Relaxed point defects in Sr2Si5N8 (Pmn21)

Each is one defect in a periodic cell, named by the atoms that it adds and removes. Nearby atoms may have rearranged, and its site needn't be the most stable one. Unless it was free, the lattice is the bulk crystal's, which may come from another functional.

One interstitial Li atom (LiN64Si40Sr16, charge +1), loosely relaxed in r2SCAN:
121
Lattice="0 6.8345 -9.3305 0 6.8345 9.3305 11.4143 6.8345 0" pbc="T T T"
N 5.698 10.771 -8.455
Si 7.116 11.394 -7.622
Si 2.835 7.204 -7.501
N 9.967 13.106 -7.525
N 2.829 8.128 -6.012
N 7.114 10.629 -6.02
N 4.264 10.679 -6.012
N 9.981 10.709 -5.971
Sr 5.697 7.726 -5.86
Sr 11.37 14.528 -5.864
Si 2.833 9.758 -5.563
Si 8.561 9.729 -5.543
Si 0.024 4.091 -4.979
Si 5.705 10.955 -5
Sr 2.915 5.634 -4.883
Sr 8.461 12.883 -4.695
N 0.25 5.63 -4.378
N 5.758 12.506 -4.401
Li 2.729 7.833 -4.052
N 5.694 9.72 -3.779
N 11.399 9.668 -3.784
N 2.828 9.762 -3.768
N 8.54 9.763 -3.777
N 11.374 16.565 -3.775
N 4.245 7.468 -2.973
Si 7.127 9.134 -2.95
Si 9.954 9.117 -2.957
N 9.993 14.233 -3.001
Si 9.953 15.923 -2.967
Si 0.027 6.479 -2.911
Si 5.648 6.463 -2.928
N 7.046 7.451 -2.861
Si 4.286 9.17 -2.929
Si 1.364 9.253 -2.883
Si 5.686 13.306 -2.887
N 7.087 14.287 -2.76
N 1.354 7.568 -2.736
N 5.597 5.551 -1.47
N 11.395 12.384 -1.461
N 5.647 12.372 -1.44
N 7.138 16.773 -1.356
N 11.263 19.22 -1.442
N 1.433 3.056 -1.338
Sr 2.836 5.967 -1.253
N 4.279 9.851 -1.32
N 7.129 9.894 -1.349
N 9.977 9.868 -1.346
N 1.44 10.022 -1.332
Sr 8.581 12.795 -1.26
N 9.991 16.632 -1.33
Sr 2.838 12.808 -1.215
Si 5.702 10.813 -0.869
Si 11.404 10.812 -0.887
Si 11.358 17.665 -0.86
Si 2.845 2.738 -0.311
Si 2.835 9.606 -0.316
Si 8.548 9.595 -0.328
Si 8.54 16.421 -0.323
Sr 0.021 7.643 -0.002
Sr 5.738 7.633 -0.009
Sr 11.405 7.653 0.007
Sr 5.733 14.482 0.009
N 8.511 8.039 0.258
N 2.753 8.057 0.265
N 2.836 14.866 0.336
N 8.463 14.866 0.261
N 2.842 4 0.88
N 5.704 10.783 0.893
N 11.393 10.766 0.879
N 2.857 10.858 0.877
N 8.545 10.857 0.871
N 11.392 17.61 0.899
N 8.565 17.68 0.881
Si 1.397 4.557 1.703
Si 4.282 4.581 1.691
N 4.262 6.258 1.717
Si 2.83 7.19 1.738
Si 1.406 11.375 1.716
Si 4.29 11.381 1.725
Si 7.119 11.406 1.73
Si 9.983 11.417 1.704
Si 9.987 18.263 1.73
N 1.423 6.228 1.806
N 7.146 6.237 1.834
Si 8.547 7.224 1.761
N 9.963 13.097 1.775
Si 8.547 14.062 1.764
N 1.439 13.049 1.891
N 4.235 13.052 1.939
N 7.146 13.08 1.892
N 2.862 8.063 3.218
N 8.55 8.153 3.207
N 8.606 15.004 3.205
N 1.393 3.804 3.311
N 1.418 10.553 3.295
N 4.28 10.56 3.312
N 7.116 10.624 3.321
N 9.963 10.675 3.323
Sr 5.662 7.72 3.396
Sr 11.378 14.559 3.408
Si 2.842 9.612 3.772
Si 8.549 9.711 3.786
Si 5.709 10.885 4.339
Si 11.386 10.958 4.331
Sr 8.52 12.881 4.63
Sr 2.784 6.048 4.688
N 0.038 5.672 4.931
N 5.66 12.44 4.927
N 5.691 9.643 5.544
N 2.835 9.716 5.539
N 8.54 9.741 5.553
Si 1.413 9.113 6.402
Si 4.253 9.085 6.383
Si 7.128 9.124 6.398
Si 11.361 13.313 6.44
N 9.945 14.274 6.426
N 4.253 7.407 6.455
N 1.362 7.44 6.57
N 4.27 9.832 7.992
Sr 8.536 12.801 8.069
Si 5.677 10.816 8.439

One interstitial Li atom (LiN64Si40Sr16, charge -1), loosely relaxed in r2SCAN:
121
Lattice="0 6.8345 -9.3305 0 6.8345 9.3305 11.4143 6.8345 0" pbc="T T T"
N 2.513 8.097 -8.971
N 5.713 10.737 -8.413
Si 7.137 11.355 -7.582
N 9.963 13.037 -7.525
N 2.802 8.212 -6.149
N 7.117 10.574 -5.985
N 9.981 10.648 -5.953
N 4.288 10.664 -5.96
Sr 5.694 7.747 -5.92
Sr 11.265 14.452 -5.786
Si 2.865 9.744 -5.486
Si 8.562 9.686 -5.501
Si 0.01 4.043 -4.951
Si 5.719 10.925 -4.952
Sr 2.748 6.054 -4.679
Sr 8.456 12.833 -4.676
N 5.817 12.479 -4.371
N 0.176 5.565 -4.328
N 11.386 9.626 -3.752
N 5.704 9.665 -3.755
N 11.412 16.521 -3.759
N 2.845 9.735 -3.739
N 8.549 9.716 -3.733
N 9.966 14.233 -3.019
Si 9.967 15.914 -2.954
Si 5.684 6.459 -2.877
N 4.256 7.406 -2.937
Si 1.42 9.118 -2.904
Si 4.269 9.085 -2.931
Si 7.129 9.121 -2.884
Si 9.963 9.072 -2.903
Si 5.68 13.291 -2.873
Si 11.381 13.277 -2.879
N 1.346 7.452 -2.718
N 7.063 14.297 -2.72
N 7.052 7.464 -2.645
N 1.459 3.171 -1.368
N 5.591 5.495 -1.446
N 5.619 12.353 -1.436
N 11.25 12.378 -1.423
N 11.327 19.139 -1.449
Sr 2.868 5.914 -1.283
N 4.309 9.806 -1.311
N 10.009 9.803 -1.276
N 1.458 9.899 -1.316
N 7.167 9.94 -1.311
Sr 8.582 12.74 -1.263
N 10.004 16.595 -1.309
N 7.155 16.75 -1.324
Sr 2.848 12.807 -1.182
Si 11.407 17.595 -0.853
Si 5.7 10.802 -0.848
Si 11.403 10.824 -0.848
Si 2.817 2.762 -0.319
Si 2.875 9.562 -0.305
Si 8.559 9.563 -0.278
Si 8.563 16.372 -0.301
Sr 0.087 7.624 0.035
Sr 5.76 7.616 0
Sr 11.303 7.578 -0.018
Sr 5.836 14.46 -0.019
N 2.831 8.003 0.268
N 8.459 8.001 0.288
N 8.469 14.818 0.285
N 0.058 4 0.924
N 2.846 4.021 0.919
N -0.001 10.724 0.915
N 2.867 10.813 0.903
N 5.701 10.784 0.92
N 8.576 10.822 0.92
N 8.57 17.621 0.908
Si 4.308 4.56 1.745
Si 4.284 11.453 1.724
N 4.265 13.15 1.666
Si 9.999 18.2 1.746
Li 1.501 2.389 1.809
Si 1.437 4.713 1.751
N 4.305 6.229 1.795
Si 8.565 7.188 1.79
Si 2.94 7.251 1.794
Si 1.424 11.307 1.771
Si 7.13 11.372 1.757
Si 10.01 11.396 1.754
N 9.999 13.076 1.808
Si 2.797 14.017 1.791
Si 8.575 14.022 1.796
N 7.177 6.189 1.913
N 7.178 13.038 1.942
N 1.493 6.347 1.993
N 1.508 12.946 2.063
N 8.578 8.13 3.235
N 3.101 8.187 3.217
N 8.611 14.968 3.238
N 1.428 3.831 3.325
N 1.377 10.464 3.329
N 7.1 10.571 3.336
Sr 5.727 7.732 3.428
N 9.975 10.675 3.374
N 4.245 10.796 3.382
Sr 11.358 14.613 3.439
Si 2.892 9.718 3.818
Si 8.556 9.694 3.809
Si 0.001 4.111 4.37
Si 5.712 10.957 4.372
Sr 2.785 6.098 4.676
Sr 8.517 12.858 4.677
N 0.087 5.669 4.952
N 5.873 12.506 4.953
N 2.842 9.728 5.58
N 5.684 9.688 5.574
N 8.546 9.745 5.577
N 4.258 7.407 6.439
Si 1.418 9.124 6.422
Si 4.256 9.085 6.4
Si 7.127 9.129 6.413
Si 11.387 13.285 6.469
N 9.954 14.227 6.483
N 1.357 7.458 6.637
N 4.284 9.774 8.05
Sr 8.541 12.724 8.099
Si 5.691 10.78 8.483

One interstitial Li atom (LiN64Si40Sr16, charge -3), loosely relaxed in r2SCAN:
121
Lattice="0 6.8345 -9.3305 0 6.8345 9.3305 11.4143 6.8345 0" pbc="T T T"
N 5.716 10.795 -8.419
Si 7.137 11.386 -7.581
N 9.956 13.055 -7.495
N 2.854 8.194 -6.181
N 4.297 10.634 -5.966
N 7.133 10.636 -5.97
N 10.004 10.607 -6.007
Sr 11.395 14.622 -5.963
Si 2.855 9.712 -5.525
Si 8.569 9.702 -5.524
Si 5.711 10.949 -4.953
Si 11.401 10.964 -4.974
Sr 2.851 6.107 -4.81
Sr 8.569 12.875 -4.661
N 11.304 12.549 -4.491
N 5.714 12.517 -4.403
N 0.001 2.872 -3.76
N 2.854 9.698 -3.758
N 8.583 9.757 -3.758
N -0.001 9.706 -3.742
N 5.709 9.707 -3.742
Si 5.779 6.471 -2.959
Si 11.343 13.304 -2.958
N 1.367 7.405 -2.87
N 4.342 7.406 -2.869
N 7.154 7.482 -2.853
Si 1.428 9.075 -2.931
Si 4.28 9.076 -2.931
Si 7.156 9.144 -2.929
Si 9.988 9.115 -2.911
Si 5.689 13.301 -2.888
N 9.969 14.317 -2.852
Si 9.966 15.979 -2.929
N 7.096 14.272 -2.795
Sr 2.861 5.427 -1.98
N 5.914 5.463 -1.586
N 11.205 12.298 -1.584
N 0.077 12.324 -1.47
N 5.631 12.323 -1.471
N 1.435 3.064 -1.314
N 1.43 9.791 -1.297
N 4.278 9.79 -1.296
N 9.998 9.822 -1.285
N 7.156 9.901 -1.328
Sr 8.574 12.748 -1.272
N 7.124 16.654 -1.285
N 9.966 16.736 -1.327
Sr 2.853 12.767 -1.25
Si 0.014 10.774 -0.862
Si 5.694 10.773 -0.862
Si 11.41 10.825 -0.856
Si 2.853 2.753 -0.29
Si 2.853 9.524 -0.27
Si 8.554 9.55 -0.297
Si 8.568 16.384 -0.296
Sr 0.157 7.48 -0.055
Sr 5.537 7.471 -0.052
Sr 11.379 7.626 -0.028
Sr 5.74 14.458 -0.029
N 2.856 14.849 0.224
Li 2.821 5.962 0.341
N 8.533 7.989 0.265
N 8.597 14.822 0.265
N 2.853 7.997 0.404
N 2.853 3.989 0.94
N 0.009 10.772 0.903
N 2.854 10.825 0.896
N 5.698 10.772 0.903
N 8.559 10.81 0.906
N 11.404 10.791 0.913
N 8.562 17.644 0.907
Si 1.42 11.408 1.727
Si 4.287 11.406 1.728
Si 7.122 11.385 1.727
Si 9.984 11.384 1.75
Si 2.854 14.066 1.732
Si 9.999 18.219 1.727
Si 1.401 4.559 1.764
Si 4.305 4.566 1.761
Si 8.549 7.197 1.774
N 1.456 13.081 1.824
N 4.251 13.079 1.826
N 7.165 13.056 1.833
Si 8.573 14.031 1.774
N 7.145 6.222 1.866
N 9.977 13.055 1.871
N 1.489 6.233 1.972
N 4.22 6.236 1.988
Si 2.855 7.288 1.969
N 8.566 8.147 3.215
N 8.555 14.983 3.214
N 7.119 10.607 3.324
N 1.411 3.799 3.367
Sr 5.74 7.769 3.413
N 2.848 8.2 3.368
N 9.99 10.635 3.362
N 1.428 10.68 3.356
N 4.281 10.677 3.356
Sr 5.726 14.622 3.368
Sr 11.386 14.602 3.413
Si 8.553 9.702 3.806
Si 2.853 9.781 3.864
Si 11.412 10.949 4.38
Si 5.722 10.964 4.357
Sr 2.858 6.008 4.697
Sr 8.556 12.876 4.669
N 5.821 12.549 4.839
N 11.407 12.517 4.927
N 5.707 9.706 5.571
N 2.853 9.803 5.621
N 8.54 9.757 5.573
Si 0.018 6.466 6.443
Si 1.43 9.131 6.412
Si 4.277 9.131 6.412
Si 7.134 9.115 6.419
N 1.409 7.462 6.516
N 4.299 7.463 6.516
N 10.026 14.273 6.536
N 4.272 9.9 8.016
Sr 8.547 12.751 8.061
Si 5.713 10.825 8.473

One interstitial Li atom (LiN64Si40Sr16, atomic moments summing to 0.4 μB), loosely relaxed in r2SCAN:
121
Lattice="0 6.8345 -9.3305 0 6.8345 9.3305 11.4143 6.8345 0" pbc="T T T"
N 5.701 10.736 -8.415
Si 7.125 11.362 -7.588
N 9.936 13.03 -7.509
N 2.845 8.197 -6.135
N 7.125 10.605 -5.984
N 9.983 10.631 -5.961
N 4.287 10.671 -5.969
Sr 11.256 14.451 -5.801
Si 2.872 9.739 -5.492
Si 8.554 9.691 -5.503
Si 0.005 4.037 -4.95
Si 5.719 10.925 -4.96
Sr 2.757 6.035 -4.682
Sr 8.482 12.832 -4.651
N 5.772 12.475 -4.363
N 0.12 5.56 -4.321
N 5.707 9.665 -3.763
N 11.412 16.503 -3.767
N 11.393 9.624 -3.75
N 2.849 9.743 -3.744
N 8.555 9.727 -3.735
Si 5.698 6.459 -2.874
N 4.269 7.409 -2.916
Si 1.426 9.117 -2.915
Si 4.271 9.092 -2.936
Si 7.136 9.122 -2.896
Si 9.966 9.075 -2.905
Si 5.696 13.294 -2.865
Si 11.403 13.277 -2.87
N 9.982 14.233 -2.948
Si 9.97 15.918 -2.946
N 1.378 7.444 -2.768
N 7.09 14.286 -2.761
N 7.079 7.455 -2.704
N 5.617 5.511 -1.434
N 5.662 12.36 -1.424
N 11.325 12.384 -1.407
N 11.369 19.157 -1.44
N 1.44 3.114 -1.344
N 4.298 9.828 -1.323
N 10.002 9.824 -1.285
N 1.447 9.887 -1.322
N 7.156 9.92 -1.316
N 9.995 16.629 -1.314
N 7.146 16.737 -1.329
Sr 2.875 5.963 -1.245
Sr 2.849 12.813 -1.179
Sr 8.578 12.773 -1.235
Si 11.41 17.606 -0.856
Si 5.704 10.799 -0.85
Si 11.405 10.819 -0.842
Si 2.83 2.764 -0.322
Si 2.868 9.575 -0.314
Si 8.557 9.574 -0.285
Si 8.554 16.386 -0.306
Sr 0.037 7.644 0.031
Sr 5.75 7.631 0.001
Sr 11.318 7.589 0.024
Sr 5.778 14.469 0.004
N 2.842 8.024 0.277
N 8.488 8.017 0.297
N 8.494 14.834 0.29
N 2.638 14.913 0.345
N 0.041 4.031 0.92
N 2.83 4.022 0.916
N 2.864 10.814 0.9
N 5.702 10.765 0.917
N 8.574 10.837 0.91
N 8.561 17.627 0.907
N 11.412 17.568 0.914
Si 4.298 4.566 1.738
Si 4.286 11.429 1.727
Si 7.125 11.375 1.75
N 4.277 13.122 1.712
Si 9.991 18.196 1.746
Li 1.465 2.365 1.814
Si 1.424 4.707 1.751
N 4.284 6.237 1.794
Si 8.544 7.188 1.791
Si 2.913 7.253 1.794
Si 1.424 11.312 1.771
Si 10.004 11.41 1.752
N 9.979 13.09 1.847
Si 2.815 14.009 1.799
Si 8.553 14.032 1.802
N 7.143 6.202 1.855
N 1.463 6.351 1.925
N 7.155 13.048 1.895
N 1.499 12.958 2.018
N 8.541 8.118 3.244
N 3.026 8.161 3.243
N 8.562 14.967 3.249
N 1.436 3.832 3.32
N 1.388 10.496 3.339
N 7.111 10.591 3.334
Sr 5.716 7.713 3.44
N 4.254 10.745 3.371
N 9.978 10.653 3.357
Sr 5.682 14.545 3.438
Sr 11.368 14.581 3.473
Si 2.881 9.71 3.825
Si 8.552 9.691 3.804
Si 0 4.091 4.362
Si 5.714 10.938 4.365
Sr 2.823 6.07 4.692
Sr 8.533 12.849 4.68
N 0.057 5.644 4.956
N 5.833 12.484 4.962
N 2.847 9.733 5.587
N 5.689 9.672 5.566
N 8.553 9.739 5.574
Si 1.424 9.114 6.42
Si 4.261 9.09 6.401
Si 7.134 9.124 6.409
N 4.274 7.411 6.477
Si 11.404 13.281 6.466
N 9.974 14.229 6.485
N 1.39 7.44 6.569
N 4.282 9.805 8.035
Sr 8.55 12.757 8.118
Si 5.694 10.786 8.479
